Relaxed point defects in MgV2O6 (Pbcn)

Each is one defect in a periodic cell, named by the atoms that it adds and removes. Nearby atoms may have rearranged, and its site needn't be the most stable one. Unless it was free, the lattice is the bulk crystal's, which may come from another functional.

O in place of one V atom (Mg16O97V31, charge -2, atomic moments summing to 0.9 μB), loosely relaxed in r2SCAN:
144
Lattice="0 5.5703 -9.5997 0 5.5703 9.5997 13.5483 0 0" pbc="T T T"
O 3.425 4.86 -7.688
O 12.446 4.905 -7.67
O 8.119 4.991 -7.451
O 5.441 6.124 -6.933
O 10.096 6.327 -6.742
O 1.003 6.315 -6.558
V 8.984 4.55 -5.982
Mg 13.546 4.539 -5.961
V 11.32 7.344 -5.96
Mg 6.726 7.356 -6.001
V 4.648 4.61 -5.918
O 1.722 7.206 -5.864
O 7.943 3.445 -5.278
O 3.353 3.519 -5.252
O 12.334 6.223 -5.251
O 3.651 6.139 -5.125
O 8.117 6.124 -5.053
O 12.215 3.329 -5.036
O 1.154 7.648 -4.683
O 5.597 4.93 -4.503
O 10.117 4.794 -4.327
O 1.116 4.885 -4.308
O 10.196 7.606 -4.336
O 5.678 7.677 -4.316
V 2.236 3.805 -3.651
V 4.505 6.595 -3.715
V 11.336 3.774 -3.566
Mg 13.484 6.47 -3.559
V 8.962 6.581 -3.571
Mg 6.838 3.729 -3.549
O 3.351 2.011 -2.883
O 7.931 2.068 -2.856
O 3.446 4.781 -2.867
O 12.414 4.85 -2.852
O 3.283 7.636 -2.888
O 7.896 7.666 -2.878
O 12.207 7.793 -2.657
O 12.225 2.202 -2.642
O 8.137 5.005 -2.64
O 1.339 3.312 -2.188
O 1.3 8.879 -2.231
O 5.4 6.081 -2.145
O 5.712 3.417 -1.9
O 10.222 3.518 -1.929
O 1.114 6.239 -1.931
O 10.115 6.326 -1.935
O 5.63 9.027 -1.926
O 10.218 9.108 -1.935
V 4.638 4.55 -1.253
V 2.199 7.342 -1.254
V 11.354 1.748 -1.174
V 2.234 1.795 -1.248
Mg 6.756 1.757 -1.182
Mg 0.064 4.54 -1.199
V 8.997 4.544 -1.16
Mg 6.688 7.313 -1.234
V 11.344 7.34 -1.173
Mg 0.065 10.127 -1.192
V 4.597 10.139 -1.189
V 8.959 10.111 -1.179
O 3.365 3.572 -0.559
O 12.436 0.679 -0.472
O 3.467 0.772 -0.487
O 7.926 3.463 -0.468
O 12.419 6.254 -0.493
O 3.419 6.374 -0.453
O 7.898 9.019 -0.488
O 3.317 9.153 -0.472
O 8.12 0.539 -0.251
O 8.107 6.138 -0.26
O 12.227 3.34 -0.238
O 12.229 8.925 -0.249
O 1.344 2.266 0.225
O 1.314 7.859 0.204
O 5.479 10.558 0.231
O 5.462 5.032 0.252
O 1.164 4.941 0.412
O 10.217 2.019 0.461
O 5.706 2.086 0.49
O 10.113 4.817 0.458
O 10.221 7.6 0.461
O 5.647 7.681 0.479
O 10.12 10.375 0.47
O 1.121 10.53 0.518
V 8.981 1.012 1.226
Mg 0.045 1.062 1.202
V 4.528 1.075 1.196
V 2.155 3.807 1.222
Mg 6.727 3.771 1.197
V 11.362 3.804 1.227
Mg 0.069 6.567 1.157
V 4.57 6.589 1.18
V 8.971 6.585 1.205
Mg 6.75 9.339 1.211
V 2.218 9.425 1.185
V 11.373 9.389 1.222
O 3.388 2.148 1.75
O 7.911 2.095 1.922
O 12.408 4.92 1.903
O 3.334 7.63 1.927
O 7.91 7.674 1.913
O 3.456 4.854 1.961
O 8.105 5.01 2.141
O 12.237 7.793 2.145
O 12.208 2.232 2.167
O 1.198 3.553 2.546
O 5.45 6.151 2.643
O 1.332 8.949 2.648
O 5.649 3.471 2.896
O 10.212 3.553 2.859
O 1.125 6.296 2.874
O 10.115 6.335 2.859
O 5.668 9.06 2.883
O 10.243 9.113 2.865
V 4.515 4.544 3.544
V 8.966 4.559 3.616
Mg 13.51 4.639 3.625
V 11.356 7.345 3.602
V 2.219 7.37 3.568
Mg 6.748 7.382 3.586
O 7.902 3.471 4.312
O 3.451 6.349 4.326
O 12.421 6.262 4.329
O 3.36 3.595 4.399
O 8.109 6.138 4.542
O 12.197 3.352 4.554
O 5.433 5.053 5.039
O 1.33 7.797 5.032
O 10.104 4.819 5.271
O 1.129 4.864 5.262
O 10.221 7.591 5.271
O 5.692 7.692 5.292
V 4.613 6.584 5.945
V 2.272 3.817 5.955
Mg 6.71 3.773 5.98
V 11.35 3.806 6.038
Mg 0.047 6.564 6.007
V 8.991 6.561 6.012
O 3.409 4.842 6.737
O 12.434 4.887 6.723
O 8.1 4.984 6.947
O 5.455 6.109 7.43
O 1.148 6.248 7.692
O 10.124 6.305 7.665

Mg in place of one O atom (Mg17O95V32, charge +2, atomic moments summing to 1.9 μB), loosely relaxed in r2SCAN:
144
Lattice="0 5.5703 -9.5997 0 5.5703 9.5997 13.5483 0 0" pbc="T T T"
Mg 2.292 6.163 -8.356
O 12.425 4.943 -7.695
O 3.5 4.845 -7.638
O 8.111 5.029 -7.449
O 5.414 6.228 -6.963
O 1.164 6.4 -6.775
O 10.11 6.341 -6.732
Mg 0.025 4.574 -6.053
V 4.509 4.553 -6.127
V 8.977 4.558 -5.981
Mg 6.798 7.374 -6
V 11.301 7.343 -5.91
V 2.049 7.514 -5.744
O 7.892 3.47 -5.308
O 12.41 6.24 -5.3
O 3.365 6.474 -5.292
O 3.344 3.579 -5.238
O 12.233 3.365 -5.056
O 8.098 6.129 -5.046
O 5.38 5.105 -4.585
O 1.117 7.79 -4.391
O 10.099 4.814 -4.346
O 1.118 4.915 -4.343
O 10.205 7.605 -4.339
O 5.637 7.713 -4.319
V 2.199 3.842 -3.654
Mg 6.761 3.842 -3.654
V 4.625 6.561 -3.677
V 11.337 3.794 -3.613
V 8.958 6.589 -3.571
Mg 13.39 6.496 -3.541
O 3.387 2.055 -2.881
O 7.925 2.155 -2.94
O 3.414 4.832 -2.854
O 12.387 4.885 -2.875
O 3.286 7.623 -2.863
O 7.899 7.697 -2.903
O 8.088 5.034 -2.655
O 12.221 2.256 -2.636
O 12.189 7.827 -2.63
O 1.32 3.357 -2.159
O 5.42 6.151 -2.162
O 1.329 8.932 -2.069
O 5.681 8.963 -1.967
O 5.639 3.486 -1.944
O 10.216 3.549 -1.932
O 1.111 6.205 -1.945
O 10.088 6.342 -1.942
O 10.219 9.14 -1.932
V 2.253 7.268 -1.36
V 4.62 10.094 -1.371
Mg 6.856 1.786 -1.295
V 2.25 1.88 -1.335
V 11.329 1.79 -1.186
Mg 13.481 4.548 -1.217
V 4.574 4.558 -1.241
V 8.984 4.56 -1.195
Mg 6.805 7.349 -1.214
V 11.32 7.349 -1.166
V 8.978 10.132 -1.164
Mg 13.524 10.175 -1.147
O 12.404 0.687 -0.496
O 7.918 3.468 -0.511
O 12.393 6.245 -0.5
O 3.42 6.319 -0.477
O 7.937 9.001 -0.496
O 3.306 3.565 -0.434
O 3.375 9.118 -0.401
O 8.146 0.573 -0.255
O 3.586 0.827 -0.198
O 12.234 3.33 -0.194
O 8.097 6.123 -0.241
O 12.215 8.911 -0.225
O 5.434 4.997 0.232
O 1.298 7.717 0.225
O 5.738 10.479 0.208
O 5.82 2.087 0.42
O 10.227 2.04 0.468
O 1.455 2.189 0.471
O 10.095 4.826 0.465
O 1.041 4.95 0.469
O 5.666 7.636 0.491
O 10.206 7.596 0.465
O 1.157 10.365 0.53
O 10.113 10.387 0.467
V 5.021 0.711 0.932
V 2.19 9.037 1.015
V 2.125 3.876 1.101
V 8.993 1.033 1.227
Mg 13.286 1.146 1.22
Mg 6.808 3.776 1.182
V 4.602 6.55 1.181
V 8.987 6.564 1.214
Mg 13.468 6.577 1.212
Mg 6.911 9.238 1.245
V 11.353 9.394 1.239
V 11.332 3.835 1.252
O 7.925 2.124 1.922
O 3.427 4.779 1.923
O 12.401 4.934 1.937
O 3.337 7.575 1.918
O 7.918 7.643 1.945
O 12.164 2.33 2.23
O 8.092 5.016 2.161
O 12.216 7.834 2.166
O 1.431 3.359 2.679
O 5.441 6.1 2.653
O 1.382 8.866 2.665
O 5.568 3.447 2.857
O 10.188 3.57 2.872
O 1.112 6.228 2.896
O 10.122 6.326 2.866
O 5.647 9.048 2.882
O 10.216 9.125 2.859
V 4.528 4.547 3.569
V 8.959 4.56 3.633
Mg 13.514 4.597 3.624
Mg 6.796 7.343 3.605
V 11.342 7.336 3.629
V 2.149 7.35 3.579
O 7.876 3.464 4.307
O 3.453 6.334 4.337
O 12.429 6.268 4.335
O 3.244 3.506 4.366
O 12.204 3.364 4.583
O 8.103 6.129 4.558
O 5.404 4.983 5.031
O 1.337 7.79 5.071
O 10.097 4.831 5.275
O 1.115 4.89 5.331
O 10.231 7.619 5.251
O 5.671 7.703 5.266
V 4.581 6.616 5.913
Mg 6.817 3.825 5.991
V 11.349 3.843 6.048
V 8.988 6.602 6.011
Mg 13.541 6.584 6.048
V 2.185 3.842 6.078
O 12.429 4.925 6.736
O 3.419 4.863 6.756
O 8.107 5.05 6.971
O 5.46 6.105 7.409
O 10.111 6.359 7.646
O 1.159 6.272 7.766

Mg in place of one O atom (Mg17O95V32, charge +4), loosely relaxed in r2SCAN:
144
Lattice="0 5.5703 -9.5997 0 5.5703 9.5997 13.5483 0 0" pbc="T T T"
O 12.42 4.969 -7.803
O 3.415 4.821 -7.649
O 8.117 5.018 -7.424
O 5.464 6.098 -6.948
O 10.125 6.326 -6.745
Mg 13.124 4.169 -6.131
V 4.801 4.537 -6.029
V 8.998 4.538 -5.961
Mg 2.232 5.003 -6.043
Mg 6.825 7.328 -5.997
V 11.385 7.263 -5.97
O 12.525 6.119 -5.424
O 7.941 3.427 -5.276
O 3.408 3.606 -5.314
O 3.405 6.39 -5.311
O 8.125 6.1 -5.037
O 12.139 3.175 -4.887
O 1.338 7.762 -4.645
O 5.524 5.007 -4.537
O 1.141 4.831 -4.448
O 10.268 7.531 -4.354
O 10.116 4.788 -4.323
O 5.606 7.652 -4.318
Mg 13.507 6.5 -3.67
Mg 6.859 3.763 -3.579
V 4.537 6.589 -3.608
V 8.994 6.574 -3.576
V 2.177 3.757 -3.529
V 11.296 3.81 -3.461
O 3.302 2.108 -2.86
O 7.865 2.082 -2.886
O 3.422 4.832 -2.881
O 12.424 4.906 -2.874
O 3.297 7.647 -2.857
O 7.906 7.672 -2.915
O 12.246 7.77 -2.65
O 12.174 2.224 -2.607
O 8.113 5.02 -2.626
O 1.269 3.4 -2.13
O 5.404 6.143 -2.14
O 1.287 8.931 -2.11
O 10.23 9.089 -1.955
O 5.636 3.472 -1.913
O 10.2 3.52 -1.918
O 1.128 6.259 -1.937
O 10.118 6.32 -1.942
O 5.638 9.059 -1.932
V 2.169 7.352 -1.251
V 11.262 1.735 -1.181
V 2.201 1.767 -1.194
Mg 6.801 1.763 -1.182
V 4.594 4.571 -1.233
Mg 6.834 7.334 -1.222
V 11.363 7.318 -1.196
V 8.984 10.086 -1.203
Mg 13.455 10.137 -1.214
V 4.62 10.172 -1.235
V 8.949 4.555 -1.142
Mg 13.442 4.574 -1.14
O 12.345 0.597 -0.581
O 7.877 3.441 -0.495
O 3.309 3.552 -0.453
O 12.429 6.236 -0.47
O 3.423 6.354 -0.45
O 7.912 8.986 -0.521
O 3.313 9.163 -0.462
O 3.43 0.768 -0.437
O 8.073 0.506 -0.23
O 12.221 3.263 -0.198
O 8.108 6.097 -0.244
O 12.228 8.87 -0.237
O 5.419 5.018 0.249
O 1.327 2.246 0.266
O 1.333 7.84 0.264
O 5.443 10.585 0.26
O 5.635 7.715 0.435
O 10.089 10.349 0.435
O 10.189 1.991 0.456
O 5.602 2.116 0.514
O 10.11 4.794 0.451
O 1.132 4.935 0.497
O 10.238 7.582 0.473
O 1.122 10.574 0.516
Mg 13.343 1.142 1
V 2.192 9.4 1.023
V 2.238 3.848 1.089
V 4.53 6.654 1.07
V 4.565 0.998 1.175
V 8.945 0.999 1.226
Mg 6.815 3.799 1.196
V 11.338 3.81 1.25
V 9.004 6.584 1.222
Mg 13.476 6.636 1.234
Mg 6.871 9.366 1.16
V 11.328 9.381 1.193
O 7.873 2.106 1.893
O 12.427 4.915 1.899
O 3.366 7.612 1.932
O 7.931 7.686 1.886
O 3.279 1.95 1.995
O 3.421 4.793 1.963
O 12.224 2.254 2.173
O 8.111 5.013 2.159
O 12.269 7.912 2.278
O 1.343 3.278 2.648
O 5.495 6.156 2.611
O 1.329 9.045 2.654
O 10.215 3.531 2.838
O 10.12 6.317 2.841
O 5.661 3.503 2.9
O 1.147 6.296 2.885
O 5.771 8.981 2.856
O 10.247 9.146 2.863
V 4.771 4.779 3.49
V 8.972 4.505 3.617
Mg 13.503 4.526 3.59
V 2.216 7.366 3.576
Mg 6.88 7.352 3.592
V 2.526 2.36 3.725
V 11.313 7.271 3.691
O 7.898 3.401 4.292
O 12.417 6.163 4.3
O 3.466 6.356 4.342
O 3.396 3.632 4.424
O 12.243 3.257 4.553
O 8.075 6.055 4.554
O 1.359 7.806 5.049
O 5.472 5.038 5.054
O 10.108 4.751 5.237
O 10.158 7.509 5.247
O 1.137 4.877 5.286
O 5.64 7.691 5.279
Mg 6.814 3.759 5.977
V 11.349 3.769 6.001
V 8.924 6.54 6.028
V 4.549 6.648 5.973
Mg 13.48 6.596 5.994
V 2.193 3.871 6.088
O 12.422 4.878 6.664
O 3.41 4.896 6.771
O 8.088 4.98 6.944
O 5.403 6.157 7.459
O 1.119 6.286 7.689
O 10.048 6.293 7.651

Mg in place of one O atom (Mg17O95V32, charge +3, atomic moments summing to 0.9 μB), loosely relaxed in r2SCAN:
144
Lattice="0 5.5703 -9.5997 0 5.5703 9.5997 13.5483 0 0" pbc="T T T"
Mg 2.288 6.168 -8.353
O 3.428 4.747 -7.677
O 12.429 4.963 -7.705
O 8.097 5.037 -7.447
O 5.339 6.223 -7.016
O 1.152 6.4 -6.777
O 10.106 6.347 -6.732
V 4.511 4.532 -6.112
V 8.975 4.557 -5.984
Mg 13.493 4.633 -6.01
Mg 6.789 7.351 -6.019
V 11.287 7.357 -5.908
V 2.038 7.512 -5.746
O 3.313 3.54 -5.276
O 7.887 3.465 -5.32
O 12.398 6.26 -5.281
O 3.353 6.458 -5.31
O 12.223 3.365 -5.049
O 8.088 6.125 -5.045
O 5.371 5.073 -4.62
O 1.125 7.804 -4.378
O 10.091 4.817 -4.346
O 1.113 4.923 -4.339
O 10.195 7.616 -4.338
O 5.624 7.682 -4.334
V 2.184 3.837 -3.657
Mg 6.781 3.841 -3.658
V 4.592 6.564 -3.669
V 11.329 3.803 -3.602
V 8.953 6.591 -3.576
Mg 13.379 6.515 -3.528
O 7.937 2.164 -2.957
O 3.399 2.044 -2.88
O 3.424 4.821 -2.878
O 12.386 4.894 -2.875
O 3.291 7.608 -2.868
O 7.887 7.695 -2.906
O 8.09 5.04 -2.651
O 12.22 2.267 -2.632
O 12.191 7.845 -2.622
O 1.319 3.364 -2.16
O 5.418 6.136 -2.174
O 1.367 8.944 -2.061
O 5.654 8.942 -1.989
O 5.648 3.484 -1.948
O 10.22 3.555 -1.933
O 1.112 6.213 -1.929
O 10.09 6.349 -1.944
O 10.218 9.145 -1.932
V 4.591 10.039 -1.351
Mg 6.914 1.802 -1.303
V 2.249 1.887 -1.34
V 2.244 7.271 -1.336
V 11.327 1.79 -1.185
Mg 13.466 4.545 -1.209
V 4.585 4.556 -1.248
V 8.991 4.57 -1.192
Mg 6.814 7.324 -1.213
V 11.318 7.353 -1.162
V 8.972 10.129 -1.168
Mg 13.516 10.172 -1.161
O 12.408 0.684 -0.505
O 7.929 3.471 -0.511
O 3.425 6.322 -0.472
O 12.4 6.253 -0.501
O 7.922 8.995 -0.512
O 3.452 9.125 -0.473
O 3.309 3.567 -0.437
O 8.146 0.567 -0.253
O 3.584 0.842 -0.192
O 12.238 3.321 -0.182
O 8.104 6.12 -0.235
O 12.222 8.915 -0.223
O 5.436 4.999 0.233
O 1.353 7.747 0.242
O 5.726 10.471 0.152
O 5.841 2.103 0.392
O 10.226 2.039 0.468
O 1.457 2.19 0.468
O 10.103 4.833 0.464
O 1.05 4.956 0.472
O 5.654 7.632 0.493
O 10.21 7.604 0.462
O 1.172 10.349 0.506
O 10.11 10.387 0.466
V 5.034 0.739 0.874
V 2.132 3.877 1.096
V 8.996 1.035 1.227
Mg 13.266 1.181 1.209
Mg 6.834 3.795 1.183
V 4.592 6.546 1.183
V 8.995 6.573 1.22
Mg 13.474 6.587 1.207
V 2.114 9.073 1.202
Mg 6.921 9.244 1.231
V 11.357 9.406 1.234
V 11.334 3.846 1.258
O 7.917 2.122 1.916
O 3.435 4.773 1.928
O 12.41 4.946 1.933
O 3.321 7.577 1.947
O 7.915 7.651 1.938
O 12.162 2.346 2.244
O 8.098 5.028 2.166
O 12.222 7.845 2.164
O 1.444 3.355 2.683
O 5.43 6.096 2.661
O 1.275 8.889 2.683
O 5.574 3.432 2.849
O 10.191 3.575 2.871
O 1.132 6.237 2.902
O 10.128 6.337 2.861
O 5.635 9.043 2.866
O 10.217 9.136 2.855
V 4.546 4.531 3.569
V 8.958 4.558 3.638
Mg 13.506 4.597 3.62
V 2.208 7.289 3.63
Mg 6.81 7.331 3.602
V 11.351 7.341 3.626
O 7.875 3.452 4.293
O 12.439 6.27 4.328
O 3.254 3.497 4.382
O 3.447 6.286 4.358
O 12.205 3.371 4.589
O 8.107 6.121 4.557
O 5.414 4.972 5.037
O 1.347 7.783 5.081
O 10.235 7.617 5.246
O 10.096 4.833 5.274
O 1.134 4.893 5.34
O 5.672 7.683 5.265
Mg 6.84 3.811 5.981
V 4.622 6.595 5.97
V 9 6.602 6.004
Mg 13.524 6.597 6.048
V 2.199 3.838 6.066
V 11.351 3.85 6.051
O 12.435 4.936 6.73
O 3.459 4.855 6.788
O 8.102 5.053 6.97
O 5.484 6.109 7.446
O 10.111 6.362 7.644
O 1.168 6.275 7.762

Mg in place of one O atom (Mg17O95V32, charge +1, atomic moments summing to 2.8 μB), loosely relaxed in r2SCAN:
144
Lattice="0 5.5703 -9.5997 0 5.5703 9.5997 13.5483 0 0" pbc="T T T"
Mg 2.292 6.169 -8.35
O 3.484 4.833 -7.653
O 12.408 4.941 -7.683
O 8.106 5.018 -7.457
O 5.409 6.211 -6.984
O 1.161 6.423 -6.767
O 10.109 6.337 -6.735
V 4.519 4.541 -6.108
V 8.965 4.549 -5.985
Mg 0 4.644 -6.021
Mg 6.782 7.364 -6.008
V 11.293 7.353 -5.921
V 2.077 7.544 -5.739
O 7.882 3.465 -5.31
O 3.323 3.552 -5.261
O 12.399 6.261 -5.285
O 3.366 6.458 -5.31
O 12.226 3.376 -5.065
O 8.095 6.127 -5.053
O 5.373 5.079 -4.608
O 10.091 4.811 -4.35
O 1.119 7.789 -4.368
O 1.112 4.921 -4.333
O 10.198 7.608 -4.344
O 5.642 7.704 -4.333
Mg 6.73 3.836 -3.653
V 2.199 3.846 -3.647
V 11.332 3.791 -3.618
V 4.604 6.588 -3.648
V 8.954 6.584 -3.578
Mg 13.401 6.5 -3.53
O 3.39 2.05 -2.886
O 7.927 2.151 -2.942
O 3.414 4.835 -2.87
O 12.373 4.885 -2.876
O 3.309 7.599 -2.903
O 7.896 7.688 -2.901
O 8.094 5.023 -2.665
O 12.222 2.249 -2.649
O 12.18 7.825 -2.633
O 1.314 3.368 -2.157
O 5.458 6.139 -2.183
O 1.392 8.931 -2.016
O 5.664 8.972 -1.969
O 5.633 3.512 -1.938
O 10.215 3.547 -1.936
O 1.065 6.201 -1.924
O 10.083 6.339 -1.943
O 10.215 9.139 -1.934
V 2.164 7.321 -1.355
V 4.537 10.061 -1.368
Mg 6.866 1.833 -1.283
V 2.254 1.892 -1.338
V 11.334 1.789 -1.194
V 4.573 4.592 -1.198
V 8.988 4.569 -1.202
Mg 13.486 4.564 -1.22
Mg 6.782 7.359 -1.212
V 11.31 7.359 -1.165
V 8.971 10.137 -1.174
Mg 0.041 10.161 -1.146
O 12.404 0.69 -0.503
O 7.926 3.479 -0.506
O 3.497 6.3 -0.459
O 12.378 6.26 -0.487
O 7.938 9.006 -0.5
O 3.302 3.562 -0.44
O 3.449 9.14 -0.418
O 8.149 0.58 -0.267
O 3.581 0.821 -0.2
O 12.232 3.337 -0.208
O 8.099 6.132 -0.248
O 12.216 8.922 -0.23
O 5.749 10.471 0.177
O 5.469 4.984 0.254
O 1.338 7.737 0.272
O 5.828 2.076 0.422
O 10.226 2.041 0.462
O 1.46 2.191 0.472
O 10.098 4.829 0.463
O 1.034 4.961 0.467
O 10.2 7.604 0.464
O 5.671 7.651 0.497
O 1.131 10.403 0.543
O 10.109 10.391 0.464
V 5.028 0.694 0.911
V 2.109 3.879 1.111
V 4.533 6.577 1.107
V 8.999 1.024 1.217
Mg 13.308 1.12 1.219
Mg 6.819 3.77 1.19
V 11.335 3.831 1.244
V 8.983 6.561 1.212
Mg 13.484 6.576 1.214
V 2.122 9.056 1.184
Mg 6.897 9.22 1.24
V 11.35 9.393 1.231
O 7.935 2.112 1.923
O 3.428 4.752 1.911
O 12.399 4.929 1.935
O 7.915 7.634 1.95
O 3.338 7.602 1.969
O 12.159 2.316 2.212
O 8.104 5.013 2.16
O 12.212 7.83 2.155
O 5.398 6.078 2.628
O 1.391 3.378 2.675
O 1.3 8.904 2.701
O 5.62 3.429 2.851
O 10.195 3.566 2.871
O 1.124 6.252 2.897
O 10.125 6.325 2.864
O 5.645 9.036 2.879
O 10.209 9.119 2.856
V 4.592 4.561 3.53
V 8.967 4.559 3.637
Mg 13.522 4.609 3.621
V 2.203 7.307 3.633
Mg 6.749 7.312 3.588
V 11.341 7.342 3.622
O 3.274 3.508 4.286
O 7.889 3.461 4.31
O 12.426 6.277 4.331
O 3.438 6.301 4.361
O 8.104 6.133 4.547
O 12.2 3.373 4.576
O 5.43 4.989 5.027
O 1.339 7.788 5.086
O 10.228 7.62 5.246
O 10.1 4.836 5.272
O 1.099 4.886 5.315
O 5.669 7.668 5.273
V 2.186 3.795 5.979
Mg 6.798 3.803 5.989
V 11.353 3.84 6.049
Mg 0.007 6.564 6.045
V 4.618 6.574 5.988
V 8.986 6.599 6.003
O 12.431 4.914 6.746
O 3.499 4.851 6.791
O 8.104 5.041 6.956
O 5.495 6.131 7.46
O 10.111 6.356 7.64
O 1.161 6.29 7.753

Mg in place of one V atom (Mg17O96V31, charge -3), loosely relaxed in r2SCAN:
144
Lattice="0 5.5703 -9.5997 0 5.5703 9.5997 13.5483 0 0" pbc="T T T"
O 3.429 4.831 -7.655
O 12.349 4.866 -7.695
O 8.093 4.988 -7.457
O 5.468 6.115 -6.962
O 10.087 6.318 -6.755
O 0.974 6.181 -6.733
Mg 0.081 4.648 -6.051
Mg 2.273 7.379 -6.08
V 8.961 4.546 -5.99
Mg 6.734 7.351 -5.991
V 11.305 7.365 -5.977
V 4.597 4.596 -5.928
O 3.352 3.515 -5.251
O 7.911 3.451 -5.278
O 12.371 6.294 -5.28
O 3.596 6.202 -5.152
O 12.234 3.368 -5.071
O 8.107 6.123 -5.054
O 5.553 4.945 -4.515
O 1.306 7.914 -4.398
O 10.114 4.807 -4.343
O 1.138 4.907 -4.296
O 10.189 7.609 -4.329
O 5.678 7.671 -4.298
Mg 0.05 6.584 -3.655
V 4.51 6.592 -3.681
Mg 6.799 3.731 -3.56
V 2.223 3.813 -3.638
V 11.372 3.809 -3.602
V 8.965 6.576 -3.575
O 3.336 2.012 -2.871
O 7.923 2.084 -2.866
O 3.457 4.783 -2.859
O 12.433 4.902 -2.897
O 7.9 7.658 -2.871
O 3.367 7.596 -2.802
O 12.223 2.234 -2.654
O 12.216 7.796 -2.664
O 8.127 4.995 -2.643
O 1.328 3.344 -2.177
O 5.431 6.056 -2.151
O 1.352 8.979 -2.066
O 5.69 3.401 -1.9
O 10.233 3.541 -1.937
O 1.123 6.284 -1.926
O 10.116 6.322 -1.94
O 5.651 8.994 -1.91
O 10.2 9.104 -1.941
V 4.515 10.086 -1.295
Mg 6.762 1.748 -1.188
V 2.21 1.787 -1.228
V 11.35 1.772 -1.181
V 4.63 4.54 -1.244
V 8.995 4.541 -1.167
Mg 0.048 4.589 -1.222
Mg 6.698 7.31 -1.221
V 11.359 7.337 -1.192
V 2.208 7.351 -1.197
V 8.948 10.104 -1.174
Mg 0.012 10.178 -1.177
O 12.424 0.709 -0.458
O 3.433 0.773 -0.491
O 7.927 3.454 -0.475
O 3.352 3.563 -0.518
O 12.425 6.252 -0.49
O 7.882 9.015 -0.486
O 3.426 6.331 -0.432
O 3.337 9.098 -0.422
O 8.11 0.541 -0.252
O 12.223 3.372 -0.254
O 8.097 6.128 -0.259
O 12.206 8.916 -0.272
O 1.326 2.268 0.226
O 5.472 5.01 0.244
O 5.413 10.603 0.195
O 1.324 7.798 0.261
O 10.204 2.027 0.448
O 1.138 4.921 0.444
O 10.08 10.373 0.449
O 5.706 2.107 0.481
O 10.105 4.813 0.466
O 10.208 7.587 0.453
O 5.641 7.667 0.486
O 1.123 10.457 0.471
V 4.59 1.024 1.16
V 8.982 1.012 1.222
V 2.181 3.807 1.188
Mg 6.743 3.765 1.201
V 11.375 3.804 1.224
Mg 0.04 6.556 1.194
V 4.561 6.574 1.186
V 8.959 6.583 1.208
V 2.212 9.411 1.202
Mg 6.684 9.38 1.176
V 11.322 9.352 1.2
Mg 0.068 1.023 1.268
O 3.39 2.069 1.794
O 7.911 2.094 1.925
O 3.466 4.828 1.931
O 12.422 4.908 1.922
O 7.894 7.672 1.906
O 3.342 7.597 1.95
O 12.179 2.252 2.139
O 8.094 5.008 2.147
O 12.214 7.776 2.132
O 1.303 3.436 2.596
O 5.457 6.13 2.642
O 1.33 8.87 2.645
O 5.656 3.449 2.893
O 10.203 3.56 2.871
O 1.122 6.239 2.891
O 10.103 6.331 2.862
O 5.645 9.063 2.883
O 10.201 9.091 2.863
V 4.558 4.543 3.576
Mg 0.016 4.584 3.623
V 8.959 4.563 3.621
V 2.203 7.337 3.577
V 11.348 7.348 3.601
Mg 6.727 7.385 3.591
O 7.9 3.47 4.322
O 3.441 6.323 4.33
O 12.411 6.268 4.324
O 3.347 3.592 4.352
O 8.103 6.149 4.541
O 12.192 3.377 4.554
O 5.468 5.022 5.032
O 1.33 7.805 5.039
O 10.092 4.828 5.272
O 1.086 4.949 5.312
O 10.219 7.603 5.264
O 5.653 7.651 5.295
V 2.065 3.717 5.945
Mg 6.728 3.762 6.004
V 11.34 3.811 6.031
V 4.572 6.548 5.993
Mg 0.028 6.59 6.006
V 8.986 6.576 6.009
O 12.401 4.899 6.736
O 3.479 4.802 6.763
O 8.097 5.001 6.948
O 5.474 6.11 7.439
O 1.109 6.271 7.695
O 10.125 6.326 7.658
